Relaxed structures: P63/mmc PtSb(10-11) on Fm-3m PbSe(100)

2 cells of PtSb(10-11) on 3 of PbSe(100), with [1-210] along [011]; the film is strained by +4.5% and −1.1% in the plane and −1.4% along its normal. The learned potential PET-MAD placed the film on the substrate, for up to three pairs of terminations. DFT then relaxed up to 6 Å on each side of the interface, with the rest of the substrate held and the rest of the film rigid, and the same atoms of each slab alone.

The interface (24 Pb, 16 Pt, 16 Sb and 24 Se atoms), relaxed in r2SCAN+rVV10:
80
Lattice="4.3452 0 0 0 13.0356 0 0 0 48" pbc="T T F"
Pb 2.167 2.171 7.046
Se 4.343 4.338 7.025
Pb 2.167 6.516 7.046
Se 4.343 8.683 7.025
Pb 2.167 10.861 7.046
Se 4.343 13.028 7.025
Pb 4.342 0 9.923
Se 2.168 2.169 9.931
Pb 4.342 4.345 9.923
Se 2.168 6.514 9.931
Pb 4.342 8.69 9.923
Se 2.168 10.859 9.931
Se 0 0 13.132
Pb 2.173 2.173 13.132
Se 0 4.345 13.132
Pb 2.173 6.518 13.132
Se 0 8.69 13.132
Pb 2.173 10.863 13.132
Pb 0 0 16.205
Se 2.173 2.173 16.205
Pb 0 4.345 16.205
Se 2.173 6.518 16.205
Pb 0 8.69 16.205
Se 2.173 10.863 16.205
Se 0 0 19.277
Pb 2.173 2.173 19.277
Se 0 4.345 19.277
Pb 2.173 6.518 19.277
Se 0 8.69 19.277
Pb 2.173 10.863 19.277
Pb 0 0 22.35
Se 2.173 2.173 22.35
Pb 0 4.345 22.35
Se 2.173 6.518 22.35
Pb 0 8.69 22.35
Se 2.173 10.863 22.35
Se 4.316 4.341 25.331
Se 4.325 0.001 25.447
Pb 2.15 2.135 25.408
Pb 2.154 6.513 25.439
Se 4.313 8.706 25.38
Pb 2.191 10.922 25.383
Pb 4.279 4.5 28.358
Pb 0.155 8.732 28.369
Se 2.103 2.272 28.485
Se 2.114 6.546 28.457
Se 2.142 10.942 28.55
Pb 0.135 0.233 28.933
Pt 2.775 9.586 30.561
Pt 0.818 3.08 30.712
Sb 0.641 5.492 31.733
Sb 2.789 11.95 31.782
Pt 0.599 0.577 31.859
Pt 2.788 7.269 31.982
Sb 0.601 8.955 32.038
Sb 2.986 2.464 32.084
Pt 2.818 4.921 33.422
Pt 0.638 11.375 33.441
Sb 0.688 0.791 34.642
Sb 2.833 7.326 34.675
Pt 2.907 2.547 34.817
Pt 0.636 9.036 34.813
Sb 0.678 4.319 35.064
Sb 2.816 10.84 35.081
Pt 2.842 0.279 36.328
Pt 0.669 6.797 36.328
Sb 2.838 2.688 37.658
Sb 0.666 9.206 37.658
Pt 0.667 4.477 37.837
Pt 2.84 10.994 37.837
Sb 2.84 6.234 37.98
Sb 0.667 12.752 37.98
Pt 0.663 2.145 39.315
Pt 2.835 8.663 39.315
Sb 0.661 4.617 40.594
Pt 2.835 6.18 40.575
Sb 2.834 11.135 40.594
Pt 0.662 12.697 40.575
Sb 2.837 1.381 40.954
Sb 0.664 7.899 40.954

The strained slab of P63/mmc PtSb(10-11) alone (16 Pt and 16 Sb atoms), relaxed in r2SCAN+rVV10:
32
Lattice="4.3452 0 0 0 13.0356 0 0 0 23.04" pbc="T T F"
Pt 0.821 3.243 6.536
Pt 2.654 9.761 6.536
Sb 0.474 5.683 7.077
Sb 3.003 12.202 7.074
Pt 0.889 0.685 7.525
Pt 2.588 7.204 7.525
Sb 3 2.405 7.594
Sb 0.475 8.923 7.594
Pt 2.999 4.922 8.996
Pt 0.475 11.439 8.995
Sb 0.698 0.799 10.2
Sb 2.778 7.318 10.201
Pt 2.92 2.524 10.314
Pt 0.556 9.042 10.314
Sb 0.757 4.329 10.546
Sb 2.717 10.847 10.546
Pt 2.825 0.273 11.829
Pt 0.652 6.791 11.829
Sb 2.822 2.682 13.159
Sb 0.649 9.2 13.159
Pt 0.65 4.47 13.339
Pt 2.823 10.988 13.339
Sb 2.823 6.227 13.481
Sb 0.65 12.745 13.481
Pt 0.646 2.139 14.816
Pt 2.818 8.657 14.816
Sb 0.644 4.61 16.095
Pt 2.818 6.173 16.076
Sb 2.817 11.128 16.095
Pt 0.645 12.691 16.076
Sb 2.82 1.375 16.455
Sb 0.647 7.892 16.455

The interface (24 Pb, 16 Pt, 16 Sb and 24 Se atoms), relaxed in r2SCAN+rVV10:
80
Lattice="4.3452 0 0 0 13.0356 0 0 0 48" pbc="T T F"
Pb 2.167 2.171 6.884
Se 4.343 4.338 6.864
Pb 2.167 6.516 6.884
Se 4.343 8.683 6.864
Pb 2.167 10.861 6.884
Se 4.343 13.028 6.864
Pb 4.342 0 9.762
Se 2.168 2.169 9.769
Pb 4.342 4.345 9.762
Se 2.168 6.514 9.769
Pb 4.342 8.69 9.762
Se 2.168 10.859 9.769
Se 0 0 12.971
Pb 2.173 2.173 12.971
Se 0 4.345 12.971
Pb 2.173 6.518 12.971
Se 0 8.69 12.971
Pb 2.173 10.863 12.971
Pb 0 0 16.043
Se 2.173 2.173 16.043
Pb 0 4.345 16.043
Se 2.173 6.518 16.043
Pb 0 8.69 16.043
Se 2.173 10.863 16.043
Se 0 0 19.116
Pb 2.173 2.173 19.116
Se 0 4.345 19.116
Pb 2.173 6.518 19.116
Se 0 8.69 19.116
Pb 2.173 10.863 19.116
Pb 0 0 22.188
Se 2.173 2.173 22.188
Pb 0 4.345 22.188
Se 2.173 6.518 22.188
Pb 0 8.69 22.188
Se 2.173 10.863 22.188
Se 0 8.69 25.165
Pb 2.172 2.213 25.266
Se 0 4.325 25.257
Pb 2.172 6.458 25.278
Pb 2.172 10.853 25.273
Se 0 13 25.289
Pb 4.344 8.644 28.17
Se 2.173 2.136 28.278
Se 2.173 6.534 28.29
Pb 4.344 13.014 28.306
Pb 0 4.427 28.539
Se 2.173 10.82 28.543
Sb 2.175 2.623 31.157
Sb 0.003 9.119 31.261
Pt 0.003 4.36 31.415
Pt 2.179 10.901 31.394
Sb 2.175 5.943 31.491
Sb 0.005 12.498 31.544
Pt 0.003 1.906 32.827
Pt 2.175 8.396 32.762
Sb 0.005 4.325 34.122
Sb 2.177 10.862 34.051
Pt 2.177 6.077 34.253
Pt 0.006 12.609 34.286
Sb 2.177 1.352 34.479
Sb 0.004 7.839 34.463
Pt 0.003 10.286 35.701
Pt 2.177 3.807 35.763
Sb 2.174 6.268 37.035
Sb 0.002 12.786 37.035
Pt 2.181 1.534 37.261
Pt 0.008 8.051 37.261
Sb 0.007 3.293 37.41
Sb 2.179 9.811 37.41
Pt 4.337 5.693 38.663
Pt 2.164 12.211 38.663
Sb 2.196 1.683 39.971
Sb 0.024 8.201 39.971
Pt 0.035 3.409 40.131
Pt 2.207 9.927 40.131
Sb 2.2 4.962 40.528
Sb 0.028 11.48 40.528
Pt 0.02 0.893 41.093
Pt 2.193 7.411 41.093

The strained slab of P63/mmc PtSb(10-11) alone (16 Pt and 16 Sb atoms), relaxed in r2SCAN+rVV10:
32
Lattice="4.3452 0 0 0 13.0356 0 0 0 23.04" pbc="T T F"
Sb 2.175 2.705 6.566
Sb 0.004 9.225 6.568
Sb 2.174 5.961 6.879
Sb 0.004 12.479 6.88
Pt 0.001 4.391 6.965
Pt 2.176 10.911 6.966
Pt 0.007 1.892 8.19
Pt 2.177 8.411 8.191
Sb 0.006 4.293 9.57
Pt 2.176 6.039 9.641
Sb 2.179 10.811 9.571
Pt 0.005 12.557 9.642
Sb 2.178 1.313 9.835
Sb 0.005 7.831 9.836
Pt 2.18 3.77 11.194
Pt 0.007 10.288 11.194
Sb 2.178 6.223 12.445
Sb 0.005 12.74 12.445
Pt 2.185 1.488 12.67
Pt 0.012 8.006 12.67
Sb 0.011 3.248 12.819
Sb 2.183 9.765 12.819
Pt 4.34 5.648 14.073
Pt 2.168 12.165 14.073
Sb 2.2 1.637 15.38
Sb 0.028 8.155 15.38
Pt 0.038 3.364 15.54
Pt 2.211 9.882 15.54
Sb 2.204 4.917 15.937
Sb 0.032 11.434 15.937
Pt 0.024 0.847 16.503
Pt 2.196 7.365 16.503
